Relaxed structures from a DFT study of the aqueous cleavage of the Ge-F bond of [GeF4-F]⁻ by acid hydrolysis with H3O⁺; 3 further explicit waters

They can include metastable forms and fragments. Learned potentials proposed many of the starting structures.

The reactants' complex (5 F, 1 Ge, 9 H and 4 O atoms, singlet), relaxed in B3LYP-D4 in a continuum of water:
19
pbc="F F F"
F -1.09 -0.694 3.846
Ge -0.795 -0.696 2.112
F 0.576 -1.62 1.469
F -1.848 0.279 1.072
F 0.298 0.737 2.291
F -1.861 -2.112 1.877
O -1.807 0.988 -1.643
O 0.727 0.589 -1.837
O 1.045 -1.903 -1.292
O 1.705 1.812 0.19
H -2.337 0.393 -2.197
H -1.988 0.714 -0.723
H -0.287 0.741 -1.811
H 0.884 -0.407 -1.652
H 1.125 1.107 -1.042
H 0.949 -1.948 -0.321
H 1.937 -2.236 -1.48
H 1.214 1.488 0.975
H 1.553 2.77 0.167

The products' complex (5 F, 1 Ge, 9 H and 4 O atoms, singlet), relaxed in B3LYP-D4 in a continuum of water:
19
pbc="F F F"
F 2.568 0.473 -1.313
Ge 1.099 1.283 -0.679
F -0.003 0.233 -1.661
F 1.119 2.571 -1.924
F 2.015 2.277 0.51
F -2.349 0.537 1.067
O 0.254 -2.54 0.408
O 0.947 -0.051 0.772
O -1.976 -1.213 -0.492
O -0.561 2.111 0.053
H 0.72 -3.038 -0.285
H -1.401 -0.737 -1.13
H 0.335 -3.076 1.215
H 0.737 -1.024 0.581
H 1.685 -0.022 1.406
H -1.351 -1.86 -0.086
H -2.216 -0.287 0.398
H -0.381 2.847 0.664
H -1.238 1.515 0.496

An intermediate (5 F, 1 Ge, 9 H and 4 O atoms, singlet), relaxed in B3LYP-D4 in a continuum of water:
19
pbc="F F F"
F -0.481 -0.802 3.201
Ge 0.372 -1.148 1.649
F -0.529 -2.699 1.438
F 1.202 0.48 1.734
F 1.767 -1.957 2.443
F 1.104 -1.371 -0.027
O -1.63 -0.175 -1.856
O -1.161 -0.186 0.776
O 0.903 0.484 -1.813
O 1.017 2.378 -0.172
H -1.348 -0.276 -0.203
H -1.835 -1.007 -2.316
H -2.332 0.449 -2.11
H -2.004 -0.318 1.243
H 0.968 1.341 -1.207
H 1.126 -0.268 -1.191
H -0.076 0.334 -2.002
H 1.115 1.819 0.632
H 1.82 2.921 -0.22
